Relaxed surfaces of KPtVS4 (P42/mnm)

Miller indices refer to the conventional cell with roughly a = 8.1 Å, c = 10.8 Å. A slab's termination, or an adsorbate's site, needn't be the most stable one. Unless it was free, the lattice is the bulk crystal's, which may come from another functional.

A (001) slab with H added as an adsorbate (1 H, 8 K, 8 Pt, 32 S and 8 V atoms, net moment 1 μB), relaxed in r2SCAN+rVV10 with the first 30 atoms held:
57
Lattice="8.0405 0 0 0 16.081 0 0 0 26.5637" pbc="T T F"
K 2.109 2.167 7.086
K 2.111 10.215 7.09
S 5.214 2.883 7.544
S 3.074 5.177 7.503
S 5.218 10.93 7.547
S 3.078 13.224 7.507
S 7.942 5.633 9.041
S 7.945 13.673 9.046
V 2.014 5.959 9.2
S 5.703 7.828 9.211
V 2.016 14.002 9.205
S 5.703 15.866 9.213
V 6.004 1.902 9.289
Pt 4.054 3.977 9.261
Pt 8.028 7.947 9.293
V 6.006 9.945 9.291
Pt 4.057 12.022 9.264
Pt 8.028 15.988 9.295
S 2.309 0.049 9.357
S 0.087 2.23 9.447
S 2.31 8.087 9.351
S 0.089 10.27 9.452
S 5.037 2.775 11.006
S 2.83 5.007 10.959
S 5.038 10.816 11.008
S 2.833 13.049 10.963
K 7.929 4.151 11.989
K 7.928 12.193 11.994
K 3.908 7.908 12.07
K 3.909 15.95 12.075
S 1.038 1.362 13.01
S 6.98 7.091 13.148
S 1.118 9.356 13.054
S 6.955 15.145 13.127
S 4.259 1.877 14.563
S 1.849 4.432 14.606
S 4.229 9.904 14.575
V 2.115 2.16 14.718
Pt 0.114 0.146 14.812
S 6.465 4.024 14.835
Pt 4.156 4.231 14.789
Pt 0.182 8.145 14.82
V 2.11 10.247 14.752
S 6.464 12.067 14.769
Pt 4.139 12.223 14.782
S 1.817 12.361 14.808
V 6.206 6.163 14.936
V 6.182 14.203 14.904
S 4.104 6.534 15.14
S 4.066 14.537 15.092
H 1.45 4.805 15.848
S 1.124 1.447 16.516
S 1.326 9.291 16.517
S 7.333 6.919 16.604
S 7.282 14.975 16.578
K 6.06 1.752 17.039
K 6.219 9.912 16.976

A (001) slab with H added as an adsorbate (1 H, 8 K, 8 Pt, 32 S and 8 V atoms, net moment 1 μB), relaxed in r2SCAN+rVV10 with the first 30 atoms held:
57
Lattice="8.0405 0 0 0 16.081 0 0 0 26.5637" pbc="T T F"
K 2.109 2.167 7.086
K 2.111 10.215 7.09
S 5.214 2.883 7.544
S 3.074 5.177 7.503
S 5.218 10.93 7.547
S 3.078 13.224 7.507
S 7.942 5.633 9.041
S 7.945 13.673 9.046
V 2.014 5.959 9.2
S 5.703 7.828 9.211
V 2.016 14.002 9.205
S 5.703 15.866 9.213
V 6.004 1.902 9.289
Pt 4.054 3.977 9.261
Pt 8.028 7.947 9.293
V 6.006 9.945 9.291
Pt 4.057 12.022 9.264
Pt 8.028 15.988 9.295
S 2.309 0.049 9.357
S 0.087 2.23 9.447
S 2.31 8.087 9.351
S 0.089 10.27 9.452
S 5.037 2.775 11.006
S 2.83 5.007 10.959
S 5.038 10.816 11.008
S 2.833 13.049 10.963
K 7.929 4.151 11.989
K 7.928 12.193 11.994
K 3.908 7.908 12.07
K 3.909 15.95 12.075
S 1.186 1.25 12.972
S 6.871 15.283 13.01
S 1.096 9.277 13.082
S 6.933 7.076 13.168
S 1.819 4.308 14.583
S 4.222 9.901 14.587
Pt 0.012 0.312 14.738
S 4.235 1.839 14.709
V 2.12 2.166 14.68
Pt 4.07 12.216 14.746
V 5.974 14.328 14.742
Pt 4.126 4.169 14.805
V 2.095 10.19 14.766
S 6.425 12.204 14.842
S 1.744 12.291 14.786
S 6.436 4.032 14.876
V 6.108 6.163 14.933
Pt 0.115 8.119 14.862
S 3.998 6.482 15.042
S 3.833 14.539 15.021
H 5.801 0.56 16.418
S 1.226 1.324 16.447
S 1.317 9.233 16.545
S 6.697 15.618 16.487
S 7.116 7.024 16.655
K 6.234 10.064 16.96
K 0.411 4.25 17.31

A (001) slab with H added as an adsorbate (1 H, 8 K, 8 Pt, 32 S and 8 V atoms), relaxed in r2SCAN+rVV10 with the first 30 atoms held:
57
Lattice="8.0405 0 0 0 16.081 0 0 0 26.5637" pbc="T T F"
K 2.109 2.167 7.086
K 2.111 10.215 7.09
S 5.214 2.883 7.544
S 3.074 5.177 7.503
S 5.218 10.93 7.547
S 3.078 13.224 7.507
S 7.942 5.633 9.041
S 7.945 13.673 9.046
V 2.014 5.959 9.2
S 5.703 7.828 9.211
V 2.016 14.002 9.205
S 5.703 15.866 9.213
V 6.004 1.902 9.289
Pt 4.054 3.977 9.261
Pt 8.028 7.947 9.293
V 6.006 9.945 9.291
Pt 4.057 12.022 9.264
Pt 8.028 15.988 9.295
S 2.309 0.049 9.357
S 0.087 2.23 9.447
S 2.31 8.087 9.351
S 0.089 10.27 9.452
S 5.037 2.775 11.006
S 2.83 5.007 10.959
S 5.038 10.816 11.008
S 2.833 13.049 10.963
K 7.929 4.151 11.989
K 7.928 12.193 11.994
K 3.908 7.908 12.07
K 3.909 15.95 12.075
S 0.997 9.288 13.037
S 1.011 1.236 13.056
S 6.853 7.043 13.097
S 6.875 15.054 13.139
S 4.113 1.793 14.586
S 6.336 3.966 14.724
S 4.001 9.839 14.655
Pt 0.074 0.017 14.816
V 1.991 2.119 14.76
Pt 4.014 4.114 14.762
S 1.689 4.236 14.834
Pt 0.01 8.107 14.793
V 1.871 10.257 14.754
S 6.537 11.956 14.758
S 1.418 12.348 14.753
V 6.043 6.094 14.861
Pt 4.013 12.16 14.925
V 6.129 14.067 14.913
S 3.93 6.429 15.022
S 4.016 14.485 15.092
H 3.646 12.153 16.4
S 1.222 1.145 16.517
S 1.087 9.281 16.511
S 7.116 6.873 16.551
S 7.207 14.871 16.595
K 6.118 1.765 16.946
K 6.037 9.821 16.972

A (001) slab with H added as an adsorbate (1 H, 8 K, 8 Pt, 32 S and 8 V atoms, net moment 1 μB), relaxed in r2SCAN+rVV10 with the first 30 atoms held:
57
Lattice="8.0405 0 0 0 16.081 0 0 0 26.5637" pbc="T T F"
K 2.109 2.167 7.086
K 2.111 10.215 7.09
S 5.214 2.883 7.544
S 3.074 5.177 7.503
S 5.218 10.93 7.547
S 3.078 13.224 7.507
S 7.942 5.633 9.041
S 7.945 13.673 9.046
V 2.014 5.959 9.2
S 5.703 7.828 9.211
V 2.016 14.002 9.205
S 5.703 15.866 9.213
V 6.004 1.902 9.289
Pt 4.054 3.977 9.261
Pt 8.028 7.947 9.293
V 6.006 9.945 9.291
Pt 4.057 12.022 9.264
Pt 8.028 15.988 9.295
S 2.309 0.049 9.357
S 0.087 2.23 9.447
S 2.31 8.087 9.351
S 0.089 10.27 9.452
S 5.037 2.775 11.006
S 2.83 5.007 10.959
S 5.038 10.816 11.008
S 2.833 13.049 10.963
K 7.929 4.151 11.989
K 7.928 12.193 11.994
K 3.908 7.908 12.07
K 3.909 15.95 12.075
S 1.03 1.243 13.046
S 6.75 6.99 13.059
S 1.106 9.157 13.131
S 6.897 15.117 13.111
S 4.099 1.809 14.6
S 4.261 9.888 14.672
Pt 0.079 0.062 14.813
V 1.975 2.119 14.765
S 6.262 3.999 14.754
Pt 3.943 4.126 14.755
S 1.619 4.232 14.834
Pt 8.027 7.919 14.79
V 2.127 10.245 14.773
S 6.448 12.058 14.751
Pt 4.136 12.239 14.789
S 1.801 12.37 14.782
V 5.889 6.113 14.851
H 1.183 6.945 14.854
V 6.116 14.177 14.89
S 3.784 6.432 14.952
S 4.012 14.532 15.062
S 1.156 9.143 16.436
S 1.224 1.157 16.529
S 6.836 6.97 16.59
S 7.178 14.945 16.593
K 6.113 1.811 16.971
K 6.192 10.108 17.132

A (001) slab (8 K, 8 Pt, 32 S and 8 V atoms), relaxed in r2SCAN+rVV10 with the first 30 atoms held:
56
Lattice="8.0405 0 0 0 16.081 0 0 0 26.5637" pbc="T T F"
K 2.109 2.167 7.086
K 2.111 10.215 7.09
S 5.214 2.883 7.544
S 3.074 5.177 7.503
S 5.218 10.93 7.547
S 3.078 13.224 7.507
S 7.942 5.633 9.041
S 7.945 13.673 9.046
V 2.014 5.959 9.2
S 5.703 7.828 9.211
V 2.016 14.002 9.205
S 5.703 15.866 9.213
V 6.004 1.902 9.289
Pt 4.054 3.977 9.261
Pt 8.028 7.947 9.293
V 6.006 9.945 9.291
Pt 4.057 12.022 9.264
Pt 8.028 15.988 9.295
S 2.309 0.049 9.357
S 0.087 2.23 9.447
S 2.31 8.087 9.351
S 0.089 10.27 9.452
S 5.037 2.775 11.006
S 2.83 5.007 10.959
S 5.038 10.816 11.008
S 2.833 13.049 10.963
K 7.929 4.151 11.989
K 7.928 12.193 11.994
K 3.908 7.908 12.07
K 3.909 15.95 12.075
S 1.017 1.245 13.06
S 6.854 7.05 13.105
S 1.018 9.285 13.057
S 6.852 15.091 13.106
S 4.107 1.789 14.619
S 4.108 9.83 14.616
S 6.331 3.97 14.715
S 6.33 12.01 14.712
Pt 0.036 0.038 14.805
V 1.984 2.117 14.777
Pt 4.009 4.112 14.775
Pt 0.037 8.08 14.802
V 1.984 10.157 14.774
Pt 4.008 12.153 14.772
S 1.684 4.234 14.854
V 6.038 6.098 14.864
S 1.683 12.275 14.852
V 6.037 14.137 14.864
S 3.926 6.428 15.023
S 3.925 14.468 15.022
S 1.192 1.137 16.522
S 1.194 9.176 16.518
S 7.099 6.88 16.56
S 7.1 14.914 16.561
K 6.126 1.842 16.98
K 6.13 9.888 16.979

A (001) slab (8 K, 8 Pt, 32 S and 8 V atoms), relaxed in HSE06+D4 with the first 30 atoms held:
56
Lattice="8.0405 0 0 0 16.081 0 0 0 26.5637" pbc="T T F"
K 2.109 2.167 7.086
K 2.111 10.215 7.09
S 5.214 2.883 7.544
S 3.074 5.177 7.503
S 5.218 10.93 7.547
S 3.078 13.224 7.507
S 7.942 5.633 9.041
S 7.945 13.673 9.046
V 2.014 5.959 9.2
S 5.703 7.828 9.211
V 2.016 14.002 9.205
S 5.703 15.866 9.213
V 6.004 1.902 9.289
Pt 4.054 3.977 9.261
Pt 8.028 7.947 9.293
V 6.006 9.945 9.291
Pt 4.057 12.022 9.264
Pt 8.028 15.988 9.295
S 2.309 0.049 9.357
S 0.087 2.23 9.447
S 2.31 8.087 9.351
S 0.089 10.27 9.452
S 5.037 2.775 11.006
S 2.83 5.007 10.959
S 5.038 10.816 11.008
S 2.833 13.049 10.963
K 7.929 4.151 11.989
K 7.928 12.193 11.994
K 3.908 7.908 12.07
K 3.909 15.95 12.075
S 1.025 1.248 13.068
S 6.847 7.046 13.102
S 1.026 9.289 13.066
S 6.845 15.087 13.106
S 4.099 1.795 14.62
S 4.1 9.835 14.618
S 6.317 3.985 14.697
S 6.318 12.027 14.702
Pt 0.033 0.035 14.788
V 1.987 2.107 14.775
Pt 4.002 4.11 14.764
V 6.028 6.1 14.843
Pt 0.035 8.074 14.785
V 1.989 10.146 14.774
Pt 4.002 12.15 14.766
V 6.027 14.141 14.847
S 1.683 4.206 14.866
S 1.684 12.245 14.868
S 3.931 6.42 14.994
S 3.93 14.46 14.998
S 1.202 1.116 16.498
S 7.074 6.883 16.529
S 1.203 9.154 16.496
S 7.073 14.927 16.533
K 6.141 1.868 16.966
K 6.141 9.904 16.965

A (001) slab with H added as an adsorbate (1 H, 8 K, 8 Pt, 32 S and 8 V atoms, net moment 1 μB), relaxed in HSE06+D4 with the first 30 atoms held:
57
Lattice="8.0405 0 0 0 16.081 0 0 0 26.5637" pbc="T T F"
K 2.109 2.167 7.086
K 2.111 10.215 7.09
S 5.214 2.883 7.544
S 3.074 5.177 7.503
S 5.218 10.93 7.547
S 3.078 13.224 7.507
S 7.942 5.633 9.041
S 7.945 13.673 9.046
V 2.014 5.959 9.2
S 5.703 7.828 9.211
V 2.016 14.002 9.205
S 5.703 15.866 9.213
V 6.004 1.902 9.289
Pt 4.054 3.977 9.261
Pt 8.028 7.947 9.293
V 6.006 9.945 9.291
Pt 4.057 12.022 9.264
Pt 8.028 15.988 9.295
S 2.309 0.049 9.357
S 0.087 2.23 9.447
S 2.31 8.087 9.351
S 0.089 10.27 9.452
S 5.037 2.775 11.006
S 2.83 5.007 10.959
S 5.038 10.816 11.008
S 2.833 13.049 10.963
K 7.929 4.151 11.989
K 7.928 12.193 11.994
K 3.908 7.908 12.07
K 3.909 15.95 12.075
S 1.046 1.341 13.03
S 6.98 7.09 13.147
S 1.128 9.36 13.068
S 6.942 15.139 13.122
S 4.256 1.894 14.581
S 1.844 4.411 14.634
S 4.217 9.904 14.584
V 2.115 2.136 14.739
S 6.438 12.079 14.74
Pt 0.097 0.125 14.8
S 6.452 4.046 14.816
Pt 4.151 4.24 14.785
Pt 0.184 8.136 14.807
V 2.112 10.229 14.761
Pt 4.12 12.214 14.771
S 1.803 12.322 14.841
V 6.2 6.169 14.914
V 6.151 14.199 14.872
S 4.051 14.524 15.04
S 4.112 6.537 15.096
H 1.457 4.751 15.883
S 1.13 1.371 16.519
S 1.345 9.25 16.502
S 7.213 14.976 16.547
S 7.302 6.928 16.577
K 6.089 1.785 17.041
K 6.249 9.95 16.96
